Relaxed structures from a DFT study of Ru(Me-amd) adsorbed on Ru(10-15)

They can include metastable forms and reference structures, such as a clean host or a free molecule. Learned potentials proposed many of the starting structures, and made any amorphous part.

A slab (C4H9N2Ru81), relaxed in rev-vdW-DF2 with the first 40 atoms held:
96
Lattice="12.5651 0 0 -1.1695 10.7792 0 0 0 25" pbc="T T F"
Ru 6.883 0.747 6
Ru 6.591 3.442 6
Ru 6.299 6.136 6
Ru 6.006 8.831 6
Ru 0.308 0.034 6.134
Ru 0.016 2.728 6.134
Ru -0.276 5.423 6.134
Ru -0.569 8.118 6.134
Ru 4.544 1.856 6.803
Ru 4.252 4.551 6.803
Ru 3.96 7.246 6.803
Ru 3.667 9.941 6.803
Ru 10.535 1.143 6.937
Ru 10.242 3.838 6.937
Ru 9.95 6.533 6.937
Ru 9.657 9.227 6.937
Ru 2.498 0.271 7.607
Ru 2.205 2.966 7.607
Ru 1.913 5.661 7.607
Ru 1.621 8.355 7.607
Ru 8.196 2.252 7.741
Ru 7.903 4.947 7.741
Ru 7.611 7.642 7.741
Ru 7.318 10.337 7.741
Ru 0.159 1.381 8.411
Ru -0.134 4.075 8.411
Ru -0.426 6.77 8.411
Ru -0.718 9.465 8.411
Ru 6.149 0.667 8.544
Ru 5.857 3.362 8.544
Ru 5.564 6.057 8.544
Ru 5.272 8.752 8.544
Ru 10.385 2.49 9.214
Ru 10.092 5.185 9.214
Ru 9.8 7.88 9.214
Ru 9.508 10.574 9.214
Ru 3.81 1.777 9.348
Ru 3.518 4.471 9.348
Ru 3.225 7.166 9.348
Ru 2.933 9.861 9.348
Ru 8.346 0.903 10.013
Ru 8.046 3.601 10.008
Ru 7.752 6.303 10.007
Ru 7.471 8.992 10.009
Ru 1.772 0.188 10.117
Ru 1.468 2.887 10.122
Ru 1.18 5.577 10.127
Ru 0.892 8.277 10.113
Ru 6.004 2.02 10.795
Ru 5.708 4.706 10.794
Ru 5.413 7.411 10.8
Ru 5.119 10.094 10.803
Ru 11.974 1.306 10.941
Ru 11.692 3.997 10.931
Ru 11.389 6.683 10.943
Ru 11.088 9.377 10.944
Ru 3.93 0.424 11.648
Ru 3.627 3.123 11.65
Ru 3.338 5.811 11.65
Ru 3.047 8.508 11.648
Ru 9.655 2.342 11.741
Ru 9.333 5.183 11.724
Ru 9.037 7.798 11.742
Ru 8.746 10.493 11.736
Ru 1.604 1.503 12.32
Ru 1.285 4.238 12.33
Ru 1.007 6.937 12.331
Ru 0.692 9.614 12.326
Ru 7.54 0.808 12.483
Ru 7.261 3.514 12.543
Ru 6.954 6.218 12.477
Ru 6.673 8.904 12.474
Ru 11.52 5.334 13.098
Ru 11.321 8.028 13.091
Ru 11.024 10.72 13.083
Ru 5.321 1.945 13.235
Ru 11.833 2.658 13.159
Ru 5.025 4.633 13.236
Ru 4.726 7.331 13.235
Ru 4.436 10.022 13.238
Ru 9.503 3.733 13.783
H 1.617 2.074 14.856
N 12.18 2.597 15.209
C 0.934 2.196 15.709
N 10.108 3.504 15.681
H 8.284 4.454 16.041
C 11.285 3.022 16.105
H 0.896 1.231 16.244
H 1.372 2.96 16.374
C 9.121 4.033 16.621
H 9.533 4.842 17.247
H 8.703 3.243 17.267
C 11.603 2.983 17.578
H 12.142 2.064 17.84
H -0.315 3.833 17.853
H 10.698 3.038 18.189

A slab (C4H9N2Ru81), relaxed in rev-vdW-DF2 with the first 40 atoms held:
96
Lattice="12.5651 0 0 -1.1695 10.7792 0 0 0 25" pbc="T T F"
Ru 6.883 0.747 6
Ru 6.591 3.442 6
Ru 6.299 6.136 6
Ru 6.006 8.831 6
Ru 0.308 0.034 6.134
Ru 0.016 2.728 6.134
Ru -0.276 5.423 6.134
Ru -0.569 8.118 6.134
Ru 4.544 1.856 6.803
Ru 4.252 4.551 6.803
Ru 3.96 7.246 6.803
Ru 3.667 9.941 6.803
Ru 10.535 1.143 6.937
Ru 10.242 3.838 6.937
Ru 9.95 6.533 6.937
Ru 9.657 9.227 6.937
Ru 2.498 0.271 7.607
Ru 2.205 2.966 7.607
Ru 1.913 5.661 7.607
Ru 1.621 8.355 7.607
Ru 8.196 2.252 7.741
Ru 7.903 4.947 7.741
Ru 7.611 7.642 7.741
Ru 7.318 10.337 7.741
Ru 0.159 1.381 8.411
Ru -0.134 4.075 8.411
Ru -0.426 6.77 8.411
Ru -0.718 9.465 8.411
Ru 6.149 0.667 8.544
Ru 5.857 3.362 8.544
Ru 5.564 6.057 8.544
Ru 5.272 8.752 8.544
Ru 10.385 2.49 9.214
Ru 10.092 5.185 9.214
Ru 9.8 7.88 9.214
Ru 9.508 10.574 9.214
Ru 3.81 1.777 9.348
Ru 3.518 4.471 9.348
Ru 3.225 7.166 9.348
Ru 2.933 9.861 9.348
Ru 8.35 0.905 10.009
Ru 8.051 3.598 10.014
Ru 7.749 6.293 10.011
Ru 7.461 8.999 10.006
Ru 1.77 0.194 10.113
Ru 1.479 2.886 10.114
Ru 1.176 5.584 10.125
Ru 0.887 8.274 10.128
Ru 5.999 2.009 10.803
Ru 5.713 4.713 10.795
Ru 5.418 7.399 10.794
Ru 5.12 10.105 10.8
Ru 11.963 1.299 10.943
Ru 11.685 3.995 10.937
Ru 11.404 6.693 10.927
Ru 11.106 9.381 10.939
Ru 3.925 0.425 11.647
Ru 3.638 3.118 11.645
Ru 9.624 2.416 11.737
Ru 9.349 5.028 11.742
Ru 3.335 5.819 11.652
Ru 9.042 7.872 11.712
Ru 3.046 8.508 11.651
Ru 8.752 10.483 11.738
Ru 1.574 1.536 12.323
Ru 1.314 4.207 12.318
Ru 1.003 6.937 12.332
Ru 0.716 9.636 12.33
Ru 7.553 0.818 12.474
Ru 7.246 3.5 12.486
Ru 6.663 8.913 12.48
Ru 6.951 6.201 12.565
Ru 11.91 2.637 13.084
Ru 11.534 5.35 13.137
Ru 11.234 8.04 13.13
Ru 11.037 10.748 13.091
Ru 5.311 1.933 13.237
Ru 5.023 4.637 13.238
Ru 4.73 7.331 13.238
Ru 4.434 10.028 13.235
Ru 9.204 6.511 13.743
N 10.552 7.425 15.135
N -0.591 5.602 15.175
H 9.033 8.856 15.315
H 0.383 3.767 15.393
H 1.451 5.169 15.571
C 0.441 4.785 15.806
C 11.561 6.708 15.755
C 9.865 8.467 15.92
H 10.529 9.318 16.152
H 0.312 4.721 16.897
H 9.457 8.058 16.859
C -0.412 7.24 17.029
H -0.329 8.333 16.973
H 0.586 6.831 17.212
H 11.516 7.002 17.896

A slab (C4H9N2Ru81), relaxed in rev-vdW-DF2 with the first 40 atoms held:
96
Lattice="12.5651 0 0 -1.1695 10.7792 0 0 0 25" pbc="T T F"
Ru 6.883 0.747 6
Ru 6.591 3.442 6
Ru 6.299 6.136 6
Ru 6.006 8.831 6
Ru 0.308 0.034 6.134
Ru 0.016 2.728 6.134
Ru -0.276 5.423 6.134
Ru -0.569 8.118 6.134
Ru 4.544 1.856 6.803
Ru 4.252 4.551 6.803
Ru 3.96 7.246 6.803
Ru 3.667 9.941 6.803
Ru 10.535 1.143 6.937
Ru 10.242 3.838 6.937
Ru 9.95 6.533 6.937
Ru 9.657 9.227 6.937
Ru 2.498 0.271 7.607
Ru 2.205 2.966 7.607
Ru 1.913 5.661 7.607
Ru 1.621 8.355 7.607
Ru 8.196 2.252 7.741
Ru 7.903 4.947 7.741
Ru 7.611 7.642 7.741
Ru 7.318 10.337 7.741
Ru 0.159 1.381 8.411
Ru -0.134 4.075 8.411
Ru -0.426 6.77 8.411
Ru -0.718 9.465 8.411
Ru 6.149 0.667 8.544
Ru 5.857 3.362 8.544
Ru 5.564 6.057 8.544
Ru 5.272 8.752 8.544
Ru 10.385 2.49 9.214
Ru 10.092 5.185 9.214
Ru 9.8 7.88 9.214
Ru 9.508 10.574 9.214
Ru 3.81 1.777 9.348
Ru 3.518 4.471 9.348
Ru 3.225 7.166 9.348
Ru 2.933 9.861 9.348
Ru 8.337 0.912 10.004
Ru 8.055 3.602 10.008
Ru 7.759 6.295 10.014
Ru 7.46 8.988 10.008
Ru 1.765 0.191 10.121
Ru 1.476 2.894 10.117
Ru 1.183 5.576 10.123
Ru 0.891 8.277 10.126
Ru 5.995 2.021 10.802
Ru 5.708 4.702 10.802
Ru 5.418 7.41 10.796
Ru 5.13 10.094 10.798
Ru 11.991 1.306 10.935
Ru 11.386 6.695 10.943
Ru 11.113 9.376 10.917
Ru 11.679 3.982 10.963
Ru 3.344 5.818 11.646
Ru 3.047 8.511 11.649
Ru 3.925 0.424 11.651
Ru 9.636 2.396 11.706
Ru 3.633 3.119 11.65
Ru 9.335 5.111 11.73
Ru 8.761 10.56 11.708
Ru 9.05 7.734 11.759
Ru 1.601 1.556 12.334
Ru 1.271 4.224 12.345
Ru 1.012 6.91 12.335
Ru 0.696 9.625 12.336
Ru 7.541 0.826 12.482
Ru 7.263 3.515 12.473
Ru 6.957 6.198 12.483
Ru 6.684 8.905 12.557
Ru 11.611 5.389 13.1
Ru 11.231 8.034 13.099
Ru 10.999 10.738 13.104
Ru 5.318 1.943 13.236
Ru 11.893 2.591 13.158
Ru 5.023 4.631 13.235
Ru 4.738 7.337 13.236
Ru 4.445 10.025 13.236
Ru 8.955 9.306 13.787
N 10.844 2.116 14.917
H 10.388 4.17 14.984
N 10.235 10.607 15.045
H 8.977 3.112 15.149
C 10.038 3.229 15.438
C 10.695 0.946 15.501
H 11.501 9.044 15.668
C 11.014 9.928 16.105
H 8.77 1.185 16.421
H 10.124 3.315 16.532
H -0.766 10.602 16.487
C 9.757 0.765 16.667
H 10.379 9.6 16.943
H 8.454 10.481 16.895
H 10.12 1.279 17.572

A slab (C4H9N2Ru81), relaxed in rev-vdW-DF2 with the first 40 atoms held:
96
Lattice="12.5651 0 0 -1.1695 10.7792 0 0 0 25" pbc="T T F"
Ru 6.883 0.747 6
Ru 6.591 3.442 6
Ru 6.299 6.136 6
Ru 6.006 8.831 6
Ru 0.308 0.034 6.134
Ru 0.016 2.728 6.134
Ru -0.276 5.423 6.134
Ru -0.569 8.118 6.134
Ru 4.544 1.856 6.803
Ru 4.252 4.551 6.803
Ru 3.96 7.246 6.803
Ru 3.667 9.941 6.803
Ru 10.535 1.143 6.937
Ru 10.242 3.838 6.937
Ru 9.95 6.533 6.937
Ru 9.657 9.227 6.937
Ru 2.498 0.271 7.607
Ru 2.205 2.966 7.607
Ru 1.913 5.661 7.607
Ru 1.621 8.355 7.607
Ru 8.196 2.252 7.741
Ru 7.903 4.947 7.741
Ru 7.611 7.642 7.741
Ru 7.318 10.337 7.741
Ru 0.159 1.381 8.411
Ru -0.134 4.075 8.411
Ru -0.426 6.77 8.411
Ru -0.718 9.465 8.411
Ru 6.149 0.667 8.544
Ru 5.857 3.362 8.544
Ru 5.564 6.057 8.544
Ru 5.272 8.752 8.544
Ru 10.385 2.49 9.214
Ru 10.092 5.185 9.214
Ru 9.8 7.88 9.214
Ru 9.508 10.574 9.214
Ru 3.81 1.777 9.348
Ru 3.518 4.471 9.348
Ru 3.225 7.166 9.348
Ru 2.933 9.861 9.348
Ru 8.347 0.903 10.008
Ru 8.05 3.604 10.005
Ru 7.746 6.301 10.002
Ru 7.471 8.992 10.009
Ru 1.769 0.183 10.113
Ru 1.467 2.89 10.122
Ru 1.181 5.582 10.13
Ru 0.883 8.28 10.125
Ru 6.006 2.022 10.798
Ru 5.712 4.705 10.796
Ru 5.413 7.414 10.802
Ru 5.12 10.091 10.802
Ru 11.985 1.298 10.926
Ru 11.686 4.016 10.926
Ru 11.386 6.677 10.944
Ru 11.084 9.381 10.956
Ru 3.932 0.42 11.65
Ru 3.626 3.127 11.649
Ru 3.038 8.506 11.649
Ru 9.647 2.365 11.736
Ru 9.333 5.17 11.738
Ru 3.34 5.811 11.653
Ru 9.042 7.793 11.737
Ru 8.749 10.5 11.727
Ru 1.642 1.516 12.307
Ru 1.271 4.221 12.337
Ru 1.008 6.944 12.336
Ru 0.672 9.629 12.343
Ru 7.534 0.804 12.479
Ru 7.287 3.511 12.529
Ru 6.953 6.213 12.48
Ru 6.677 8.908 12.475
Ru 12.17 0.032 13.136
Ru 11.869 2.618 13.114
Ru 11.468 5.299 13.129
Ru 11.317 8.005 13.099
Ru 5.323 1.947 13.23
Ru 5.032 4.628 13.233
Ru 4.726 7.328 13.235
Ru 4.438 10.023 13.237
Ru 9.639 3.631 13.854
N 11.906 1.426 14.854
H 1.427 1.515 15.143
N 9.753 2.203 15.364
C 10.699 1.308 15.549
H 7.946 1.149 15.756
C 0.519 1.443 15.754
H 7.856 2.914 15.915
C 8.494 2.041 16.105
H 8.411 10.397 16.236
H 0.587 0.529 16.367
H 0.467 2.323 16.419
H 10.17 10.218 16.403
C 10.51 0.15 16.489
H 8.676 1.961 17.189
H 10.426 0.481 17.537

A slab (C4H9N2Ru81), relaxed in rev-vdW-DF2 with the first 40 atoms held:
96
Lattice="12.5651 0 0 -1.1695 10.7792 0 0 0 25" pbc="T T F"
Ru 6.883 0.747 6
Ru 6.591 3.442 6
Ru 6.299 6.136 6
Ru 6.006 8.831 6
Ru 0.308 0.034 6.134
Ru 0.016 2.728 6.134
Ru -0.276 5.423 6.134
Ru -0.569 8.118 6.134
Ru 4.544 1.856 6.803
Ru 4.252 4.551 6.803
Ru 3.96 7.246 6.803
Ru 3.667 9.941 6.803
Ru 10.535 1.143 6.937
Ru 10.242 3.838 6.937
Ru 9.95 6.533 6.937
Ru 9.657 9.227 6.937
Ru 2.498 0.271 7.607
Ru 2.205 2.966 7.607
Ru 1.913 5.661 7.607
Ru 1.621 8.355 7.607
Ru 8.196 2.252 7.741
Ru 7.903 4.947 7.741
Ru 7.611 7.642 7.741
Ru 7.318 10.337 7.741
Ru 0.159 1.381 8.411
Ru -0.134 4.075 8.411
Ru -0.426 6.77 8.411
Ru -0.718 9.465 8.411
Ru 6.149 0.667 8.544
Ru 5.857 3.362 8.544
Ru 5.564 6.057 8.544
Ru 5.272 8.752 8.544
Ru 10.385 2.49 9.214
Ru 10.092 5.185 9.214
Ru 9.8 7.88 9.214
Ru 9.508 10.574 9.214
Ru 3.81 1.777 9.348
Ru 3.518 4.471 9.348
Ru 3.225 7.166 9.348
Ru 2.933 9.861 9.348
Ru 8.334 0.905 10.015
Ru 8.048 3.606 10.008
Ru 7.764 6.295 10.004
Ru 7.464 8.983 10.008
Ru 1.764 0.192 10.124
Ru 1.472 2.883 10.122
Ru 1.187 5.579 10.12
Ru 0.895 8.279 10.119
Ru 6.001 2.01 10.793
Ru 5.707 4.713 10.802
Ru 5.415 7.4 10.805
Ru 5.126 10.106 10.792
Ru 11.996 1.302 10.941
Ru 11.691 3.982 10.939
Ru 11.382 6.688 10.938
Ru 11.104 9.398 10.938
Ru 3.924 0.429 11.646
Ru 3.344 5.818 11.65
Ru 3.057 8.508 11.646
Ru 9.629 2.485 11.712
Ru 3.631 3.119 11.652
Ru 9.336 5.1 11.732
Ru 9.043 7.799 11.731
Ru 8.768 10.416 11.71
Ru 1.566 1.533 12.346
Ru 1.291 4.228 12.338
Ru 0.995 6.926 12.322
Ru 0.706 9.615 12.338
Ru 7.257 3.519 12.478
Ru 6.974 6.211 12.471
Ru 6.674 8.902 12.479
Ru 7.551 0.821 12.584
Ru 11.86 2.645 13.14
Ru 11.617 5.371 13.087
Ru 11.328 8.024 13.085
Ru 10.98 10.74 13.138
Ru 5.316 1.943 13.241
Ru 5.022 4.641 13.235
Ru 4.735 7.324 13.24
Ru 4.439 10.025 13.239
Ru 9.644 1.042 13.823
H 10.351 4.374 14.91
N 11.239 0.043 15.033
N 10.97 2.372 15.032
H 9.962 8.724 14.968
C 10.801 1.172 15.697
C 10.445 3.585 15.678
C 9.87 9.535 15.715
H 9.438 3.437 16.099
H 8.868 9.442 16.162
H 11.14 3.933 16.459
H 10.642 9.392 16.488
C 10.362 1.089 17.133
H 9.504 0.417 17.259
H 10.086 2.068 17.53
H 11.191 0.693 17.744
